Relaxed structures from a DFT study of interstitial H near the interface of HfO2/SiO2 on Si0.5Ge0.5(001) strained to Si

They can include metastable forms and reference structures, such as a clean host or a free molecule. Learned potentials proposed many of the starting structures, and made any amorphous part.

A periodic cell (Ge40H5Hf33O130Si82, charge -1), relaxed in HSE06:
290
Lattice="10.8885 0 0 0 10.8885 0 1.0953 -0.3708 38.3968" pbc="T T T"
O 2.854 2.734 0.069
O 8.319 8.122 0.103
Si 9.466 9.268 0.149
Si 4.034 3.853 0.191
Si 1.971 7.054 0.247
Si 4.038 9.438 0.238
Si 1.601 1.728 0.308
Si 7.215 6.968 0.37
Si 7.482 1.807 0.452
Si 9.115 3.613 0.464
Si 0.21 8.108 1.445
Si 2.844 0.088 1.516
Ge 5.605 8.231 1.545
Si 8.487 0.043 1.577
Si 5.652 2.753 1.568
Si 3.029 5.492 1.585
Ge 0.074 2.799 1.698
Si 8.313 5.411 1.699
Si 4.264 1.379 2.923
Si 9.773 6.791 2.94
Ge 1.549 9.511 2.893
Ge 7.025 9.606 2.948
Ge 1.559 4.202 2.986
Ge 4.323 6.841 3.037
Ge 9.757 1.314 3.12
Ge 6.937 4.092 3.081
Si 5.596 0.028 4.348
Si 2.926 2.748 4.304
Si 8.398 8.172 4.291
Si 8.37 2.737 4.423
Si 0.179 5.496 4.411
Si 2.934 8.227 4.361
Ge 5.643 5.491 4.505
Ge 0.271 10.838 4.457
Ge 1.629 1.415 5.802
Ge 6.993 1.36 5.76
Ge 4.199 4.092 5.8
Si 9.737 4.101 5.786
Ge 1.584 6.849 5.758
Ge 7.084 6.883 5.823
Ge 9.687 9.503 5.788
Si 4.287 9.556 5.772
Si 2.974 0.028 7.184
Si 8.371 0.03 7.165
Ge 5.635 2.745 7.177
Si 11.075 2.742 7.177
Si 2.916 5.509 7.19
Si 8.417 5.456 7.188
Si 5.634 8.208 7.182
Ge 11.091 8.169 7.208
Si 9.718 1.373 8.549
Ge 4.291 1.391 8.623
Ge 1.571 4.121 8.563
Ge 7.021 4.122 8.588
Si 4.296 6.825 8.565
Ge 9.72 6.81 8.639
Ge 1.591 9.569 8.587
Ge 7.04 9.553 8.574
Si 11.029 -0.001 9.938
Si 8.37 2.707 9.949
Ge 5.701 0.038 10.026
Si 2.976 2.828 9.973
Si 5.621 5.469 9.969
Si 2.978 8.188 9.953
Si 8.382 8.212 10.012
Ge 11.106 5.449 10.051
Ge 1.585 1.379 11.201
Si 4.33 4.138 11.421
Ge 9.647 4.073 11.391
Ge 6.994 6.825 11.363
Ge 1.629 6.872 11.402
Ge 4.328 9.524 11.397
Si 9.716 9.558 11.409
Ge 7.065 1.409 11.48
Si 2.952 0.1 12.622
Ge 11.095 2.651 12.665
Si 5.648 2.771 12.849
Si 3.024 5.541 12.794
Si 8.317 5.479 12.782
Si 11.091 8.214 12.763
Si 8.372 -0.041 12.874
Ge 5.702 8.185 12.895
Ge 1.604 4.091 13.967
Ge 1.647 9.623 14.019
Si 4.278 1.328 14.119
Si 9.728 6.834 14.092
Ge 9.793 1.291 14.196
Ge 6.972 4.155 14.289
Ge 4.241 6.902 14.373
Ge 7.079 9.535 14.445
Si 2.679 2.528 15.336
Si 10.941 5.247 15.274
Si 8.745 3.001 15.389
Si 0.578 0.21 15.494
Si 3.309 8.828 15.511
Si 5.103 10.462 15.473
Si 5.869 5.803 15.672
Si 8.32 7.832 15.71
O 9.849 4.135 15.83
O 1.591 1.43 15.851
O 7.107 6.798 16.023
H 0.797 5.891 16.373
O 8.236 2.213 16.713
O 3.13 3.296 16.687
H 5.342 0.063 16.86
O 11.272 10.323 16.919
O 2.565 8.76 16.99
O 5.166 5.525 17.106
O 9.063 8.035 17.154
Si 1.361 9.423 17.879
O 6.516 3.574 18.012
Si 7.918 2.795 18.193
Si 2.651 3.359 18.24
H 8.525 10.346 18.233
O 10.206 5.919 18.263
O 1.142 3.976 18.352
Si 5.373 4.64 18.444
Si 9.902 7.489 18.449
O 11.311 8.273 18.501
O 9.281 3.543 18.645
O 2.706 1.883 18.86
O 3.884 4.178 18.907
Si 10.581 4.489 18.934
O 2.013 10.283 19.071
O 7.552 1.598 19.182
Si 8.012 0.079 19.457
O 6.03 5.383 19.694
O 9.074 7.702 19.834
Si 2.105 0.801 19.89
O 6.715 10.137 19.972
O 0.604 1.311 20.237
O 9.21 0.186 20.542
O 10.714 4.648 20.516
O 2.963 0.678 21.235
Si 6.405 4.941 21.216
Si 10.364 0.97 21.328
O 7.827 4.199 21.377
Si 9.166 7.841 21.456
O 5.246 3.941 21.815
Hf 6.261 9.607 21.78
O 10.353 8.74 21.918
O 3.503 5.884 22.001
O 6.374 6.306 22.009
Hf 9.68 4.387 22.134
O 7.764 8.348 22.143
O 9.964 2.321 22.187
O 9.248 6.434 22.296
O 1.877 7.92 22.275
O 4.523 8.422 22.395
O 7.448 0.019 22.604
O 10.946 0.179 22.612
O 2.821 3.256 22.584
Si 3.927 4.428 22.599
Si 3.304 7.352 22.649
O 5 -0.122 23.048
Hf 3.219 1.09 23.173
Hf 0.755 9.186 23.349
O 11.233 4.782 23.474
Hf 7.491 6.631 23.626
O 2.553 10.051 23.71
O 1.518 1.825 24.014
Hf 6.548 0.908 24.082
O 4.9 2.176 24.122
Hf 10.399 1.527 24.225
O 3.798 4.713 24.236
O 8.816 4.878 24.282
O 6.435 5.003 24.28
O 8.341 2.108 24.358
O 3.393 7.308 24.355
Hf 1.818 3.836 24.496
O 5.931 7.64 24.538
Hf 4.426 9.278 24.489
O 11.489 7.806 24.863
Hf 10.38 6.034 25.04
O 10.585 -0.236 25.082
O 8.752 7.455 25.107
O 6.193 10.184 25.274
Hf 7.499 3.668 25.424
Hf 5.042 5.983 25.387
O 3.71 0.417 25.485
O 10.956 3.055 25.587
O 1.339 5.506 25.782
O 6.598 1.689 26.061
Hf 4.522 2.279 26.168
O 2.664 3.03 26.239
Hf 2.119 7.344 26.301
O 5.569 4.067 26.403
O 3.659 8.814 26.362
O 6.698 6.274 26.748
O 9.756 5.997 26.936
O 3.704 6.085 26.864
O 8.564 9.789 26.894
Hf 8.281 7.587 27.084
Hf 10.488 10.457 27.105
Hf 6.787 -0.219 27.182
O 1.417 0.794 27.229
O 1.223 9.128 27.181
O 7.974 3.772 27.338
Hf 2.989 10.502 27.251
O 9.897 1.478 27.426
Hf 0.886 2.732 27.466
O 4.678 0.881 27.775
O 6.456 8.824 27.932
Hf 6.479 4.911 28.302
O 1.866 6.904 28.384
O 9.94 7.936 28.353
O 7.264 1.096 28.648
O 10.373 3.919 28.569
O 2.21 3.796 28.657
Hf 8.853 2.508 28.764
Hf 3.309 5.499 28.82
O 4.868 3.635 28.872
O 8.011 6.162 28.938
Hf 9.934 5.874 29.068
O 5.164 6.386 29.214
O 2.737 9.695 29.2
O 10.597 10.335 29.222
Hf 11.683 8.524 29.293
Hf 5.57 1.851 29.6
O 0.915 1.87 29.745
Hf 5.741 8.323 29.748
O 7.266 3.452 29.808
O 5.355 10.45 30.043
O 3.702 1.481 30.304
Hf 2.356 2.982 30.531
O 11.026 6.962 30.461
O 9.264 1.878 30.661
O 2.849 5.136 30.718
O 7.352 8.22 30.742
Hf 10.88 0.486 30.93
Hf 3.537 10.329 30.87
O 9.527 4.629 31.13
O 0.933 9.357 31.222
O 4.365 8.449 31.251
O 5.853 2.46 31.642
Hf 7.923 3.229 31.768
O 1.924 0.823 31.992
O 1.072 3.681 32.017
Si 10.586 4.479 32.32
Si 7.704 8.414 32.298
O 3.521 3.411 32.396
O 7.074 4.916 32.464
Hf 11.155 7.86 32.459
O 9.877 0.068 32.636
O 2.385 7.216 32.63
O 9.164 7.858 32.56
O 7.452 9.954 32.695
Hf 2.506 5.19 32.791
Si 4.814 2.603 32.884
O 7.83 1.706 33.03
O 11.236 5.807 32.956
O 6.504 7.591 33.124
O 3.235 9.842 33.075
Si 8.417 0.238 33.288
O 4.222 1.152 33.309
O 4.734 5.952 33.309
Hf 4.059 7.951 33.302
Si 2.736 0.467 33.365
O 9.806 3.566 33.449
Si 6.379 5.942 33.456
O 5.416 3.327 34.221
O 11.197 8.694 34.277
O 1.917 0.761 34.692
O 2.434 5.202 34.765
O 8.278 0.054 34.917
O 7.192 5.849 34.874
Si 10.003 3.422 35.096
O 3.428 7.618 35.176
O 11.52 2.868 35.473
O 8.812 2.498 35.64
O 9.646 4.9 35.633
O 9.276 7.453 35.616
O 3.488 2.526 35.725
Si 5.112 2.787 35.735
Si 10.773 8.126 35.707
Si 1.964 1.933 35.811
Si 8.502 6.049 35.817
Si 2.455 6.453 35.775
Si 7.817 1.239 35.905
O 6.206 1.569 35.867
O 11.842 6.981 36.1
O 5.455 3.779 36.991
O 10.826 9.209 36.958
O 2.888 5.885 37.245
O 1.89 1.224 37.27
O 7.899 5.964 37.326
O 8.127 0.782 37.417
H 5.734 9.614 37.392
H 10.689 3.67 37.536
O 4.009 7.951 38.237

A periodic cell (Ge80H9Hf66O260Si164, charge +1), relaxed in HSE06:
579
Lattice="10.8885 10.8885 0 -10.8885 10.8885 0 1.0953 -0.3708 38.3968" pbc="T T T"
O -8.037 13.611 0.014
O 2.851 13.611 0.015
O -2.566 8.101 0.068
O -2.566 18.989 0.068
Si 1.97 7.044 0.248
Si -1.426 9.254 0.153
Si -6.856 9.426 0.238
Si 4.034 9.426 0.238
Si -6.859 14.728 0.172
Si 4.029 14.728 0.174
Si 1.969 17.932 0.249
Si -1.427 20.142 0.154
Si 1.6 1.717 0.275
Si 1.6 12.605 0.276
Si -3.672 6.953 0.355
Si -3.414 12.677 0.445
Si 7.475 12.678 0.447
Si -3.673 17.841 0.355
Si -1.781 3.598 0.454
Si -1.781 14.486 0.453
Si 0.205 8.094 1.449
Ge -5.287 8.212 1.535
Ge 5.602 8.212 1.535
Si -8.057 10.965 1.507
Si 2.832 10.965 1.507
Si 0.205 18.982 1.45
Si 3.015 5.468 1.579
Si -2.422 10.91 1.578
Si 8.467 10.91 1.579
Si -5.248 13.623 1.557
Si 5.641 13.623 1.558
Si 3.015 16.356 1.581
Ge 0.069 2.781 1.675
Si -2.581 5.394 1.693
Ge 0.069 13.669 1.674
Si -2.582 16.282 1.692
Si -1.126 6.774 2.938
Ge -9.352 9.503 2.892
Ge 1.537 9.502 2.891
Si -6.639 12.254 2.916
Si 4.249 12.254 2.917
Si -1.127 17.662 2.938
Ge 1.543 4.18 2.983
Ge -6.58 6.826 3.025
Ge 4.309 6.826 3.025
Ge -3.881 9.583 2.953
Ge 7.008 9.583 2.954
Ge 1.542 15.067 2.983
Ge -1.143 1.304 3.108
Ge -3.967 4.078 3.073
Ge -1.143 12.193 3.107
Ge -3.968 14.966 3.072
Si -2.506 8.149 4.301
Si -5.312 10.9 4.349
Si 5.577 10.9 4.35
Si -7.978 13.616 4.311
Si 2.91 13.615 4.311
Si -2.506 19.038 4.301
Si -2.536 2.722 4.421
Si 0.161 5.475 4.412
Si -7.972 8.21 4.362
Si 2.917 8.21 4.362
Si -2.536 13.61 4.42
Si 0.16 16.363 4.412
Ge -5.266 5.475 4.497
Ge 5.623 5.474 4.497
Ge -10.637 10.825 4.454
Ge 0.252 10.825 4.452
Ge 1.607 1.392 5.809
Si -1.174 4.085 5.791
Ge 4.182 4.081 5.801
Ge 1.566 6.828 5.76
Ge -3.83 6.857 5.829
Ge 7.058 6.857 5.829
Si -6.622 9.54 5.775
Ge -1.217 9.491 5.79
Si 4.266 9.54 5.775
Ge 9.671 9.491 5.791
Ge -3.913 12.229 5.762
Ge 6.975 12.229 5.763
Ge 1.606 12.28 5.809
Si -1.175 14.973 5.79
Ge 4.183 14.969 5.801
Ge 1.566 17.716 5.759
Si 0.161 2.722 7.186
Si -2.499 5.433 7.203
Si 2.894 5.488 7.202
Si -5.28 8.188 7.19
Ge 0.182 8.151 7.213
Si 5.608 8.188 7.19
Si -7.939 10.892 7.198
Si -2.539 10.898 7.176
Si 2.949 10.892 7.199
Si 8.35 10.898 7.177
Ge -5.276 13.614 7.183
Si 0.161 13.61 7.186
Ge 5.613 13.615 7.183
Si -2.499 16.321 7.203
Si 2.895 16.377 7.201
Ge 0.183 19.039 7.213
Ge -3.896 4.097 8.606
Ge 1.547 4.099 8.573
Si -6.619 6.808 8.578
Ge -1.196 6.797 8.647
Si 4.269 6.808 8.579
Ge -9.325 9.547 8.606
Ge -3.872 9.528 8.584
Ge 1.563 9.547 8.606
Ge 7.015 9.529 8.584
Si -1.198 12.244 8.563
Si 9.691 12.244 8.565
Ge -6.625 12.263 8.632
Ge 4.263 12.264 8.632
Ge -3.896 14.986 8.606
Ge 1.547 14.987 8.572
Ge -1.195 17.686 8.646
Si 2.939 2.8 9.995
Si 5.59 5.448 9.99
Si -7.941 8.164 9.978
Si -2.536 8.19 10.035
Si 2.945 8.162 9.979
Si 8.353 8.191 10.034
Ge -5.213 10.905 10.035
Si 0.109 10.868 9.959
Ge 5.675 10.907 10.036
Si 10.999 10.868 9.96
Si -2.547 13.574 9.976
Si 8.343 13.576 9.977
Si 2.939 13.69 9.994
Si 5.59 16.337 9.99
Ge 0.189 5.429 10.058
Ge 0.191 16.319 10.057
Ge 1.544 1.36 11.233
Ge 1.542 12.25 11.231
Ge -1.265 4.062 11.411
Si 4.293 4.112 11.44
Ge -3.921 6.798 11.384
Ge 1.588 6.845 11.43
Ge 6.968 6.8 11.382
Ge -6.589 9.509 11.408
Si -1.208 9.54 11.437
Ge 4.298 9.509 11.407
Si 9.682 9.54 11.436
Ge -1.268 14.954 11.407
Si 4.293 15.003 11.441
Ge 1.589 17.735 11.428
Ge -3.855 12.268 11.503
Ge 7.034 12.269 11.503
Si -7.968 10.966 12.643
Si 2.917 10.968 12.642
Ge 0.159 2.628 12.701
Ge 0.157 13.52 12.697
Si -2.596 5.46 12.816
Si 2.972 5.5 12.822
Si 0.155 8.183 12.797
Si -2.594 16.352 12.814
Si 2.977 16.396 12.822
Si 0.161 19.075 12.797
Ge -5.218 8.163 12.906
Ge 5.671 8.165 12.903
Si -2.552 10.824 12.918
Si 8.342 10.83 12.916
Si -5.275 13.631 12.871
Si 5.618 13.636 12.871
Ge 1.551 4.063 14.014
Ge -9.278 9.599 14.036
Ge 1.608 9.598 14.035
Ge 1.546 14.962 14.006
Si -6.65 12.198 14.145
Si 4.239 12.201 14.14
Si -1.204 6.813 14.154
Si -1.204 17.708 14.153
Ge -1.143 12.168 14.252
Ge 9.751 12.165 14.255
Ge -3.934 15.008 14.303
Ge 6.959 15.005 14.311
Ge 4.208 6.875 14.371
Ge 4.207 17.769 14.379
Ge -3.859 9.507 14.474
Ge 7.032 9.512 14.468
Si 0 5.214 15.335
Si -0.005 16.106 15.335
Si 2.636 2.498 15.372
Si 2.633 13.395 15.355
Si 0.551 0.184 15.52
Si -2.188 2.973 15.486
Si -7.624 8.792 15.523
Si 3.275 8.792 15.507
Si -5.833 10.441 15.501
Si 5.059 10.444 15.493
Si 0.553 11.083 15.511
Si -2.194 13.868 15.479
Si -5.041 5.769 15.656
Si 5.847 5.77 15.652
Si -2.631 7.816 15.768
Si 8.256 7.822 15.765
O 1.565 1.394 15.925
O -1.082 4.106 15.938
O 1.562 12.298 15.93
O -1.083 14.994 15.944
O -3.828 6.764 16.098
O 7.059 6.768 16.088
H 0.745 5.863 16.435
H 0.737 16.744 16.444
O 3.101 3.284 16.718
O 3.096 14.181 16.711
O -2.72 13.117 16.834
O 8.171 13.104 16.832
H -5.587 10.918 16.892
H 5.293 10.916 16.89
O 0.331 21.152 16.931
O 2.521 8.694 17
O 0.343 10.303 16.952
O 2.513 19.571 17.007
O 5.139 5.403 17.07
O 5.135 16.291 17.075
O -1.926 8.054 17.246
O -1.937 18.942 17.246
Si 1.308 9.348 17.853
Si 1.308 20.248 17.874
Si 2.633 14.268 18.246
Si 2.627 3.352 18.261
O -0.812 5.899 18.333
Si -2.992 13.616 18.34
Si 7.899 13.611 18.338
O -4.324 14.514 18.293
O 6.519 14.453 18.265
O -0.853 16.78 18.339
O 1.115 3.976 18.386
O 1.101 14.834 18.405
Si 5.339 4.665 18.477
Si -1.066 7.484 18.506
O 0.371 8.233 18.534
Si 5.348 15.536 18.47
Si -1.075 18.385 18.507
O 0.37 19.102 18.53
O -1.613 3.459 18.812
O -1.547 14.256 18.832
O -8.201 12.76 18.878
O 2.658 12.766 18.865
O 3.866 4.164 18.956
Si -0.336 4.478 18.969
O 3.861 15.053 18.96
Si -0.346 15.385 18.979
O -8.913 10.235 19.059
O 1.976 10.227 19.062
O -3.424 12.391 19.276
O 7.492 12.393 19.293
H 0.114 12.53 19.369
O -4.948 5.581 19.648
O 5.916 5.616 19.652
Si 2.2 11.602 19.836
O -1.831 7.758 19.94
Si -8.802 11.641 19.856
O -1.847 18.649 19.939
O 0.589 1.274 20.228
O 0.55 12.182 20.166
O -4.204 10.069 20.285
O 6.681 10.092 20.306
O -0.124 4.713 20.542
O -0.124 15.602 20.549
Si -3.356 11.428 20.555
Si 7.557 11.446 20.584
O -1.727 11.169 20.689
O 9.148 11.152 20.782
Si -4.485 16.101 21.145
Si -4.481 5.194 21.152
O -7.928 11.491 21.2
O 2.903 11.502 21.235
Si -0.476 1.038 21.391
O -3.035 4.547 21.415
O -3.035 15.441 21.38
Si -1.659 7.994 21.539
Si -0.562 11.924 21.454
Si -1.662 18.898 21.535
Hf -4.872 8.796 21.63
Hf 6.028 8.815 21.636
O -4.485 6.669 21.845
O -5.573 15.063 21.785
O 5.308 15.053 21.787
O 6.415 6.68 21.85
O -0.511 8.974 21.931
O -0.486 19.838 21.921
O 3.283 5.774 21.997
O -3.742 12.072 21.969
O 7.093 12.107 21.973
O 3.275 16.652 22.011
O -0.831 2.422 22.233
Hf -1.138 4.472 22.151
O -6.714 8.235 22.196
O 4.179 8.247 22.199
O -0.857 13.324 22.215
Hf -1.158 15.399 22.164
O -1.535 6.588 22.388
O -3.004 8.57 22.351
O 7.89 8.585 22.364
O -1.551 17.482 22.381
O 2.884 3.163 22.509
Si 3.917 4.385 22.531
O 1.588 7.719 22.465
O 2.887 14.04 22.528
Si 3.918 15.267 22.546
O 1.582 18.593 22.491
O 0.205 11.195 22.637
O 0.17 0.284 22.672
Si 3.049 7.203 22.695
Si 3.045 18.086 22.704
O -5.443 10.267 22.904
O 5.428 10.284 22.91
Hf -7.725 11.939 23.111
Hf 3.174 11.943 23.195
O 0.42 4.821 23.477
Hf 0.728 9.228 23.457
O 0.413 15.697 23.484
Hf 0.725 20.133 23.458
O -8.268 9.968 23.609
O 2.611 9.969 23.612
Hf -3.274 6.651 23.656
Hf -3.278 17.554 23.668
Hf -4.279 11.741 23.865
Hf 6.609 11.755 23.868
O -5.96 12.834 23.897
O 4.931 12.862 23.926
O 1.608 1.833 24.047
O 1.6 12.728 24.07
O 3.869 4.621 24.183
O -4.385 5.031 24.156
O 3.868 15.512 24.195
O -4.384 15.924 24.151
Hf -0.425 1.553 24.288
O -2.002 4.88 24.272
Hf -0.423 12.459 24.34
O -2.446 12.889 24.329
O 8.431 12.885 24.335
O -2.005 15.778 24.265
O 3.38 7.23 24.366
O -4.973 7.632 24.369
O 5.91 7.633 24.376
O 3.385 18.12 24.375
Hf 1.871 3.842 24.506
Hf -6.42 9.212 24.459
Hf 4.475 9.203 24.455
Hf 1.875 14.747 24.529
O 0.605 7.838 24.98
O 0.604 18.728 24.994
Hf -0.435 6.039 25.065
O -2.124 7.453 25.112
O -0.225 10.625 25.052
O 10.668 10.619 25.066
Hf -0.435 16.937 25.075
O -2.122 18.349 25.119
O -4.642 10.172 25.226
O 6.237 10.174 25.229
Hf 5.072 5.932 25.321
Hf -3.368 14.515 25.345
Hf 7.532 14.514 25.346
Hf 5.08 16.832 25.324
O -7.15 11.233 25.389
O 3.722 11.26 25.366
O 0.145 3.082 25.588
O 0.14 13.98 25.609
O 1.409 5.499 25.785
O 1.409 16.389 25.789
O -4.28 12.582 25.851
O 6.609 12.58 25.87
Hf -6.322 13.087 26.036
Hf 4.58 13.106 26.067
O 2.746 3.016 26.217
O 2.744 13.905 26.23
O -5.277 14.909 26.25
Hf 2.187 7.327 26.343
O 3.734 8.8 26.346
O 5.62 14.918 26.258
Hf 2.191 18.224 26.345
O -7.147 8.791 26.358
O -4.157 6.282 26.658
O 6.733 6.276 26.652
O 3.788 6.049 26.836
O -2.256 9.778 26.845
O 3.787 16.931 26.837
O -1.068 6.009 26.939
O 8.636 9.78 26.854
O -1.071 16.893 26.942
Hf -2.556 7.592 27.116
Hf 8.331 7.596 27.124
Hf -0.339 10.429 27.126
Hf 10.556 10.439 27.122
Hf -4.042 10.65 27.095
Hf 6.851 10.653 27.095
O 1.487 0.785 27.181
O -2.869 3.767 27.239
O 1.308 9.129 27.195
Hf -7.842 10.483 27.246
Hf 3.04 10.485 27.239
O 1.477 11.669 27.169
O -2.873 14.655 27.234
O 1.312 20.02 27.203
O -0.929 1.468 27.369
O -0.937 12.35 27.354
Hf 0.967 2.722 27.494
Hf 0.972 13.606 27.517
O -6.161 11.791 27.668
O 4.722 11.776 27.666
O -4.35 8.826 27.891
O 6.539 8.825 27.89
Hf -4.343 4.926 28.229
Hf -4.344 15.819 28.229
O -0.883 7.951 28.347
O 1.978 6.916 28.395
O 1.981 17.806 28.398
O -0.885 18.83 28.354
O -0.471 3.925 28.53
O -3.597 12.037 28.51
O 7.293 12.037 28.515
O -0.474 14.809 28.532
O 2.277 3.794 28.644
Hf -1.987 13.392 28.705
Hf 8.906 13.396 28.713
O 2.277 14.688 28.652
Hf 3.411 5.477 28.824
O -5.944 14.576 28.788
O 4.947 14.559 28.776
Hf 3.41 16.373 28.824
O -2.832 6.188 28.873
O -2.835 17.076 28.876
Hf -0.901 5.865 29.083
Hf -0.903 16.752 29.089
O -5.635 6.398 29.174
O 5.252 6.402 29.172
O -8.089 9.733 29.204
O 2.797 9.738 29.193
O -0.234 10.342 29.193
O 10.653 10.338 29.198
Hf 0.863 8.518 29.307
Hf 0.861 19.408 29.311
Hf -5.26 12.783 29.535
Hf 5.635 12.778 29.544
O 0.953 1.878 29.679
Hf -5.085 8.338 29.724
Hf 5.803 8.339 29.724
O 0.963 12.764 29.669
O -3.554 14.365 29.734
O 7.332 14.366 29.739
O -5.447 10.492 29.97
O 5.441 10.492 29.973
O -7.124 12.407 30.218
O 3.767 12.406 30.221
O 0.211 6.944 30.436
O 0.213 17.828 30.439
Hf 2.387 2.978 30.53
Hf 2.394 13.868 30.536
O -1.581 12.77 30.588
O 9.303 12.77 30.596
O 2.929 5.113 30.7
O -3.475 8.218 30.705
O 7.413 8.22 30.704
O 2.94 15.997 30.705
Hf 3.644 10.376 30.847
Hf -7.24 10.377 30.851
Hf 0.039 11.383 30.912
Hf 10.926 11.381 30.914
O -1.312 4.66 31.079
O -1.313 15.549 31.08
O -6.442 8.49 31.219
O 4.44 8.489 31.214
O 0.929 9.367 31.209
O 0.926 20.252 31.215
O -5.002 13.397 31.569
O 5.886 13.397 31.574
Hf -2.925 14.139 31.73
Hf 7.965 14.138 31.735
O 1.979 0.855 31.92
O 1.978 11.748 31.92
O 1.097 3.695 31.986
O 1.096 14.584 31.982
Si -0.271 4.502 32.294
Si -3.139 8.41 32.271
Si 7.749 8.411 32.271
Si -0.271 15.39 32.295
O 3.542 3.394 32.384
O -3.781 4.929 32.418
O 3.541 14.279 32.392
O -3.782 15.817 32.416
O -1.68 7.848 32.524
Hf 0.308 7.873 32.479
O -1.682 18.734 32.525
Hf 0.307 18.76 32.482
O 2.433 7.221 32.585
O -3.386 9.955 32.645
O 7.503 9.955 32.647
O -0.976 10.992 32.597
O 9.912 10.993 32.602
O 2.434 18.109 32.587
Hf 2.552 5.195 32.788
Si -6.028 13.495 32.84
Si 4.862 13.493 32.846
Hf 2.553 16.084 32.79
O 0.388 5.818 32.939
O -3.042 12.597 32.947
O 0.389 16.704 32.942
O -7.642 9.847 33.017
O 3.243 9.847 33.012
O 7.844 12.597 32.953
O -4.346 7.595 33.085
O 6.541 7.595 33.083
O -6.605 12.011 33.192
O 4.284 12.01 33.196
O 4.766 5.96 33.269
Hf -6.796 7.96 33.294
Hf 4.091 7.961 33.291
Si -2.444 11.14 33.25
Si 8.444 11.14 33.254
Si -8.113 11.368 33.312
Si 2.775 11.369 33.311
O 4.766 16.849 33.272
O -1.08 3.584 33.395
Si -4.474 5.946 33.427
Si 6.413 5.946 33.425
O -1.078 14.471 33.394
O -5.434 14.203 34.18
O 5.456 14.203 34.184
O 0.322 8.719 34.268
O 0.322 19.607 34.27
O 1.949 0.783 34.624
O 1.949 11.671 34.623
O 2.477 5.214 34.742
O 2.477 16.102 34.744
O -3.67 5.848 34.838
O -3.67 16.737 34.836
O -2.592 10.96 34.87
O 8.295 10.958 34.873
Si -0.87 3.427 35.06
O 3.454 7.624 35.141
Si -0.87 14.316 35.059
O 3.454 18.511 35.143
O 0.651 2.872 35.409
O 0.651 13.761 35.41
O -1.219 4.907 35.586
O -1.596 7.457 35.581
O -2.068 13.391 35.579
O 8.821 13.39 35.58
O -1.22 15.796 35.585
O -1.596 18.345 35.582
O 3.512 2.525 35.655
Si -0.104 8.136 35.704
O 3.512 13.413 35.657
Si -5.753 13.675 35.708
Si 5.136 13.675 35.712
Si -0.104 19.024 35.705
Si 1.985 1.94 35.769
Si -2.366 6.051 35.799
Si 2.479 6.462 35.766
O -4.663 12.453 35.824
O 6.225 12.453 35.828
Si 1.985 12.828 35.769
Si -2.367 16.939 35.798
Si 2.479 17.35 35.768
Si -3.053 12.131 35.882
Si 7.835 12.13 35.883
O 0.974 6.986 36.048
O 0.973 17.873 36.05
O -0.049 9.202 36.956
O -5.424 14.661 36.965
O 5.464 14.662 36.967
O -0.049 20.091 36.958
O 1.905 1.225 37.216
O 2.895 5.891 37.227
O 1.905 12.112 37.216
O 2.894 16.778 37.23
O -2.974 5.954 37.297
O -2.975 16.842 37.297
H -5.164 9.605 37.389
H 5.725 9.606 37.389
O -2.737 11.674 37.385
O 8.152 11.674 37.386
H -0.228 3.648 37.513
H -0.228 14.536 37.512
O -6.881 7.938 38.226
O 4.008 7.938 38.225
